Relaxed structures: C2/m CuNbO3(021) on P63/mmc MoTe2(0001)

1 cell of CuNbO3(021) on 7 of MoTe2(0001), with [11-2] along [5-4-10]; the film is strained by +3.4% and −1.3% in the plane and −0.7% along its normal. The learned potential PET-MAD placed the film on the substrate, for up to three pairs of terminations. DFT then relaxed up to 6 Å on each side of the interface, with the rest of the substrate held and the rest of the film rigid, and the same atoms of each slab alone.

The interface (28 Cu, 28 Mo, 28 Nb, 84 O and 56 Te atoms), relaxed in r2SCAN+rVV10:
224
Lattice="-1.7729 9.2123 0 -7.0916 -6.1415 0 0 0 64.8" pbc="T T F"
Te -7.097 -2.047 6.6
Te -3.551 -2.047 6.6
Te -5.324 1.024 6.6
Te -1.778 1.024 6.6
Te -7.097 4.094 6.6
Te -3.551 4.094 6.6
Te -1.778 7.165 6.6
Mo -7.099 -4.094 8.39
Mo -5.326 -1.023 8.39
Mo -1.78 -1.023 8.39
Mo -7.099 2.048 8.39
Mo -3.553 2.048 8.39
Mo -5.326 5.119 8.39
Mo -1.78 5.119 8.39
Te -7.098 -2.047 10.184
Te -3.552 -2.047 10.184
Te -5.325 1.023 10.184
Te -1.779 1.023 10.184
Te -7.098 4.094 10.184
Te -3.552 4.094 10.184
Te -1.779 7.165 10.184
Te -7.092 -4.094 13.662
Te -5.319 -1.024 13.662
Te -1.773 -1.024 13.662
Te -7.092 2.047 13.662
Te -3.546 2.047 13.662
Te -5.319 5.118 13.662
Te -1.773 5.118 13.662
Mo -7.092 -2.047 15.457
Mo -3.546 -2.047 15.457
Mo -5.319 1.024 15.457
Mo -1.773 1.024 15.457
Mo -7.092 4.094 15.457
Mo -3.546 4.094 15.457
Mo -1.773 7.165 15.457
Te -7.092 -4.094 17.252
Te -5.319 -1.024 17.252
Te -1.773 -1.024 17.252
Te -7.092 2.047 17.252
Te -3.546 2.047 17.252
Te -5.319 5.118 17.252
Te -1.773 5.118 17.252
Te -7.092 -2.047 20.781
Te -3.546 -2.047 20.781
Te -5.319 1.024 20.781
Te -1.773 1.024 20.781
Te -7.092 4.094 20.781
Te -3.546 4.094 20.781
Te -1.773 7.165 20.781
Mo -7.092 -4.094 22.576
Mo -5.319 -1.024 22.576
Mo -1.773 -1.024 22.576
Mo -7.092 2.047 22.576
Mo -3.546 2.047 22.576
Mo -5.319 5.118 22.576
Mo -1.773 5.118 22.576
Te -7.092 -2.047 24.372
Te -3.546 -2.047 24.372
Te -5.319 1.024 24.372
Te -1.773 1.024 24.372
Te -7.092 4.094 24.372
Te -3.546 4.094 24.372
Te -1.773 7.165 24.372
Te -7.102 2.047 27.848
Te -3.533 2.052 27.836
Te -7.099 -4.082 27.859
Te -5.309 -1.019 27.877
Te -1.768 -1.03 27.879
Te -5.311 5.125 27.861
Te -1.754 5.126 27.86
Mo -5.309 1.061 29.636
Mo -7.102 4.09 29.636
Mo -3.523 4.084 29.638
Mo -7.093 -2.044 29.667
Mo -3.538 -2.049 29.676
Mo -1.78 1.03 29.653
Mo -1.763 7.156 29.672
Te -7.097 -4.107 31.445
Te -5.315 -0.963 31.419
Te -7.081 2.062 31.439
Te -5.31 5.077 31.412
Te -1.766 -1.006 31.456
Te -3.541 2.06 31.454
Te -1.771 5.104 31.462
O -5.128 -2.899 33.786
O -3.786 6.122 34.021
Cu -5.057 -1.088 34.315
Cu -2.217 -1.28 34.421
O -7.881 0.538 34.363
O -6.951 3.266 34.822
O -5.101 0.732 34.937
Nb -5.486 -4.091 35.091
O -2.369 0.402 35.152
O -3.62 3.183 35.177
Nb -3.851 5.032 35.441
Nb -6.903 1.386 35.493
O -7.093 -3.646 35.8
Nb -3.527 1.408 36.083
O -5.618 5.443 36.185
Cu -6.875 -1.92 36.336
Cu -3.944 -1.941 36.622
O -2.586 5.615 36.594
O -6.865 -0.18 36.93
O -8.361 1.936 36.891
O -5.343 1.904 37.249
O -3.949 -0.216 37.293
O -2.54 2.177 37.667
Cu -6.751 -5.657 37.793
Nb -1.684 6.552 38.098
Cu -5.604 3.459 38.154
Nb -5.461 0.225 38.499
O -6.933 -3.959 38.556
O -1.466 4.662 38.735
O -5.511 -1.587 39.033
O -5.766 5.057 38.963
O -3.152 7.105 38.989
Nb -1.627 2.867 39.16
O -7.258 0.869 39.252
Cu -1.472 -0.428 39.639
Nb -5.4 -3.409 39.791
O -4.546 1.008 39.933
Cu -7.495 2.556 40.008
O -3.152 3.349 40.427
O -1.714 1.196 40.459
O -5.917 -5.026 40.892
O -7.355 -2.872 40.858
Cu -3.347 4.977 41.311
O -4.525 -2.681 41.385
Nb -3.67 1.732 41.527
Cu -7.598 -1.251 41.679
Nb -0.386 1.562 42.104
O -3.585 6.665 42.067
O -3.5 -0.1 42.206
O -7.734 0.381 42.432
O -5.086 2.371 42.433
O -0.451 -0.215 42.656
Nb -3.567 -1.877 42.758
O -2.142 2.231 42.796
Cu -5.221 4.004 43.183
Nb -2.057 7.165 43.336
O -6.522 -3.772 43.477
Cu -2.38 3.918 43.552
O -5.128 -1.431 43.971
O -5.463 5.628 44.003
O -2.24 -1.51 44.402
O -2.575 5.548 44.436
Cu -5.323 0.197 44.855
O -8.274 1.752 44.929
Nb -5.646 -3.048 45.071
Cu -2.482 0.111 45.223
O -5.561 1.885 45.611
Nb -4.136 5.995 45.648
O -7.249 4.333 45.75
O -7.062 -2.409 45.977
O -2.618 1.743 45.977
O -4.2 4.217 46.2
O -4.119 -2.549 46.341
Nb -7.316 2.555 46.302
Cu -7.197 -0.775 46.728
Nb -4.034 2.386 46.88
O -3.18 6.802 47.022
Cu -4.356 -0.862 47.097
O -7.439 0.848 47.547
O -1.786 9.143 47.515
O -5.989 2.922 47.947
O -4.551 0.768 47.98
Cu -7.299 -4.583 48.4
O -3.159 3.113 48.474
Nb -2.304 7.526 48.615
Cu -6.232 4.544 48.768
O -7.538 -2.895 49.155
Nb -6.112 1.215 49.193
O -2.134 5.695 49.294
O -4.595 -3.037 49.521
O -1.947 -1.047 49.522
O -6.177 -0.563 49.745
Nb -2.201 3.917 49.847
O -7.868 1.883 49.885
Cu -2.082 0.586 50.272
Nb -6.01 -2.394 50.424
O -5.156 2.022 50.566
Cu -8.105 3.571 50.641
O -2.324 2.21 51.092
O -3.762 4.363 51.059
O -6.527 -4.012 51.525
O -0.874 4.284 51.491
Cu -3.957 5.991 51.944
O -5.135 -1.666 52.018
Nb -4.28 2.746 52.16
Cu -8.208 -0.236 52.312
O -2.422 -1.533 52.7
Nb -0.997 2.577 52.737
O -4.11 0.915 52.839
O -8.295 1.427 53.005
O -5.703 3.45 53.009
O -1.126 0.792 53.187
Nb -4.229 -0.872 53.445
O -2.758 3.294 53.372
Cu -5.87 5.082 53.768
Nb -2.697 8.114 53.868
Cu -2.929 4.957 54.215
O -7.182 -2.849 54.251
O -5.757 -0.438 54.594
O -4.369 -2.573 54.678
O -2.837 -0.489 55.02
O -3.123 6.602 55.08
Cu -5.801 1.285 55.285
O -1.828 9.104 55.361
Cu -2.82 1.275 55.581
Nb -6.204 -2.075 55.802
O -5.894 3.118 55.777
O -2.686 3.03 56.095
Nb -2.824 -2.059 56.47
Nb -7.662 3.533 56.519
O -7.379 -1.046 56.699
O -6.129 -3.827 56.765
Nb -4.272 3.402 56.889
O -4.631 -1.379 56.981
O -4.547 5.26 57.176
Cu -7.51 0.671 57.329
Cu -4.622 0.452 57.522
O -1.856 -1.23 57.608
O -7.707 2.417 57.924
O -4.498 2.187 58.218

The strained slab of C2/m CuNbO3(021) alone (28 Cu, 28 Nb and 84 O atoms), relaxed in r2SCAN+rVV10:
140
Lattice="-1.7729 9.2123 0 -7.0916 -6.1415 0 0 0 38.4" pbc="T T F"
O -5.152 -2.868 6.948
O -3.778 6.121 7.233
O -7.847 0.539 7.591
Cu -5.063 -1.144 7.658
Cu -2.188 -1.352 7.823
O -6.908 3.272 8.008
O -5.073 0.688 8.183
Nb -5.418 -4.075 8.268
O -2.336 0.36 8.431
O -3.583 3.15 8.398
Nb -3.799 5.009 8.64
Nb -6.875 1.393 8.708
O -6.999 -3.677 9.055
Nb -3.504 1.391 9.331
O -5.565 5.428 9.387
Cu -6.822 -1.942 9.594
O -2.55 5.599 9.804
Cu -3.879 -1.971 9.891
O -8.329 1.929 10.107
O -6.841 -0.189 10.162
O -5.309 1.892 10.477
O -3.922 -0.239 10.551
O -2.518 2.163 10.9
Cu -6.727 -5.665 11.016
Nb -1.654 6.543 11.318
Cu -5.579 3.451 11.376
Nb -5.442 0.208 11.733
O -6.917 -3.97 11.792
O -1.452 4.652 11.961
O -5.751 5.054 12.177
O -3.131 7.101 12.192
O -5.503 -1.599 12.274
Nb -1.606 2.858 12.399
O -7.24 0.855 12.484
Cu -1.454 -0.442 12.871
Nb -5.382 -3.422 13.023
O -4.528 0.994 13.165
Cu -7.477 2.543 13.24
O -1.696 1.182 13.69
O -3.134 3.335 13.658
O -5.9 -5.04 14.123
O -7.338 -2.886 14.09
Cu -3.329 4.963 14.543
O -4.507 -2.695 14.617
Nb -3.652 1.718 14.758
Cu -7.58 -1.264 14.91
Nb -0.369 1.549 15.336
O -3.567 6.651 15.298
O -3.482 -0.113 15.437
O -7.716 0.367 15.664
O -5.068 2.357 15.665
O -0.433 -0.229 15.888
Nb -3.549 -1.891 15.99
O -2.124 2.217 16.028
Cu -5.203 3.991 16.415
Nb -2.039 7.152 16.567
O -6.504 -3.786 16.709
Cu -2.362 3.904 16.784
O -5.11 -1.445 17.203
O -5.445 5.615 17.235
O -2.222 -1.524 17.634
O -2.557 5.534 17.668
Cu -5.305 0.184 18.087
O -8.256 1.738 18.161
Nb -5.629 -3.062 18.303
Cu -2.465 0.097 18.455
O -5.543 1.871 18.842
Nb -4.118 5.981 18.88
O -7.231 4.319 18.982
O -7.044 -2.422 19.209
O -2.6 1.729 19.208
O -4.183 4.204 19.432
Nb -7.299 2.541 19.534
O -4.101 -2.563 19.572
Cu -7.18 -0.789 19.959
Nb -4.016 2.372 20.112
Cu -4.338 -0.875 20.328
O -3.162 6.788 20.253
O -1.768 9.13 20.747
O -7.421 0.835 20.779
O -4.534 0.755 21.212
O -5.971 2.909 21.178
Cu -7.281 -4.596 21.631
O -3.141 3.1 21.705
Nb -2.286 7.512 21.847
Cu -6.214 4.53 21.999
O -7.52 -2.908 22.387
Nb -6.094 1.202 22.424
O -2.116 5.681 22.526
O -4.577 -3.051 22.753
O -1.929 -1.061 22.753
O -6.159 -0.576 22.976
O -7.85 1.87 23.117
Nb -2.183 3.903 23.078
Cu -2.064 0.573 23.503
Nb -5.992 -2.408 23.656
O -5.138 2.009 23.797
Cu -8.087 3.557 23.873
O -2.306 2.196 24.323
O -3.744 4.35 24.291
O -0.856 4.27 24.723
O -6.51 -4.025 24.756
O -5.117 -1.68 25.25
Cu -3.939 5.978 25.176
Nb -4.263 2.733 25.391
Cu -8.19 -0.25 25.544
O -2.404 -1.547 25.931
Nb -0.979 2.563 25.969
O -4.092 0.901 26.07
O -8.278 1.414 26.237
O -5.685 3.436 26.241
O -1.108 0.778 26.419
O -2.741 3.281 26.604
Nb -4.211 -0.885 26.677
Cu -5.852 5.069 27
Nb -2.679 8.101 27.1
Cu -2.911 4.943 27.446
O -7.164 -2.863 27.483
O -5.739 -0.452 27.826
O -4.351 -2.587 27.909
O -2.819 -0.502 28.251
O -3.105 6.588 28.312
Cu -5.784 1.271 28.516
O -1.81 9.091 28.593
Cu -2.803 1.261 28.812
Nb -6.186 -2.089 29.034
O -5.876 3.104 29.009
O -2.668 3.017 29.327
Nb -2.806 -2.073 29.702
Nb -7.644 3.519 29.751
O -7.361 -1.06 29.931
O -6.111 -3.841 29.997
Nb -4.254 3.388 30.121
O -4.613 -1.392 30.212
O -4.529 5.246 30.407
Cu -7.492 0.658 30.561
O -1.838 -1.244 30.84
Cu -4.605 0.438 30.753
O -7.689 2.404 31.156
O -4.48 2.173 31.449
